Relaxed structures from a DFT study of the aqueous oxidation of the Si-Ge bond of Si(OSiH3)(GeH3)2-GeH3 (a cluster model of SiGe under its native oxide) by HO2⁻; 3 further explicit waters, multistep oxidation

They can include metastable forms and fragments. Learned potentials proposed many of the starting structures.

The reactants' complex (3 Ge, 19 H, 6 O and 2 Si atoms, charge -1, singlet), relaxed in B3LYP-D4 in a continuum of water:
30
pbc="F F F"
Si 1.018 0.072 2.307
O -0.067 -0.187 1.077
Si -1.534 0.457 0.573
Ge -3.244 -0.191 2.12
Ge -1.368 2.848 0.479
Ge -2.019 -0.364 -1.62
O 2.074 -1.334 -1.399
O 1.054 -2.108 -0.692
O 4.254 -1.875 -0.048
O 2.272 1.242 -0.79
O 1.277 -1.47 -3.889
H 2.242 -0.696 1.996
H 1.317 1.518 2.418
H 0.43 -0.406 3.582
H -4.602 0.385 1.67
H -2.937 0.342 3.536
H -3.368 -1.727 2.2
H -0.208 3.281 -0.444
H -2.681 3.426 -0.088
H -1.13 3.466 1.873
H -0.97 0.124 -2.639
H -3.395 0.194 -2.044
H -2.083 -1.903 -1.667
H 0.646 -1.446 -0.097
H 4.107 -1.462 0.816
H 3.414 -1.667 -0.572
H 2.106 0.274 -0.992
H 1.406 1.67 -0.852
H 1.585 -1.411 -2.927
H 0.404 -1.052 -3.888

The products' complex (3 Ge, 19 H, 6 O and 2 Si atoms, charge -1, singlet), relaxed in B3LYP-D4 in a continuum of water:
30
pbc="F F F"
Si 1.8 1.375 1.633
O 0.21 1.104 1.323
Si -0.911 0.899 0.107
Ge -1.198 3.063 -0.903
Ge -2.901 0.194 1.248
Ge 0.566 -2.883 1.378
O 1.187 -2.094 -0.132
O -0.431 -0.172 -0.987
O 3.358 -0.806 -1.272
O 1.43 0.709 -2.672
O -2.091 -2.208 -1.532
H 2.458 2.011 0.465
H 2.488 0.101 1.949
H 1.901 2.281 2.803
H 0.113 3.556 -1.569
H -2.278 3.056 -2.012
H -1.615 4.156 0.111
H -4.125 0.132 0.303
H -3.284 1.152 2.403
H -2.741 -1.215 1.869
H -0.75 -3.61 1.037
H 1.675 -3.867 1.775
H 0.335 -1.807 2.452
H -1.923 -2.827 -0.806
H 2.697 -1.34 -0.774
H 0.7 0.391 -2.062
H 2.79 -0.204 -1.801
H 1.458 1.669 -2.538
H 0.564 -1.376 -0.452
H -1.482 -1.442 -1.344

An intermediate (3 Ge, 19 H, 6 O and 2 Si atoms, charge -1, singlet), relaxed in B3LYP-D4 in a continuum of water:
30
pbc="F F F"
Si -1.957 -1.004 -3.431
O -1.495 -0.174 -2.111
Si -0.374 -0.242 -0.723
Ge -1.552 -2.088 0.268
Ge 1.582 -0.679 -2.057
Ge -1.029 2.002 -0.152
O 0.757 -0.097 0.848
O 1.634 -1.241 1.05
O 1.653 2.158 3.797
O -0.39 0.258 3.282
O 2.557 1.916 1.13
H -1.026 -2.127 -3.732
H -1.997 -0.108 -4.618
H -3.318 -1.581 -3.249
H -0.859 -2.761 1.483
H -1.823 -3.218 -0.759
H -2.948 -1.64 0.771
H 1.393 -0.151 -3.505
H 1.914 -2.185 -2.215
H 2.87 -0.013 -1.513
H -2.571 2.068 -0.004
H -0.682 2.965 -1.317
H -0.44 2.636 1.129
H 1.054 -1.883 1.501
H 2.052 2.139 2.899
H 0.907 1.524 3.721
H -1.231 0.717 3.138
H -0.023 0.12 2.371
H 1.912 1.182 0.959
H 3.43 1.506 1.038
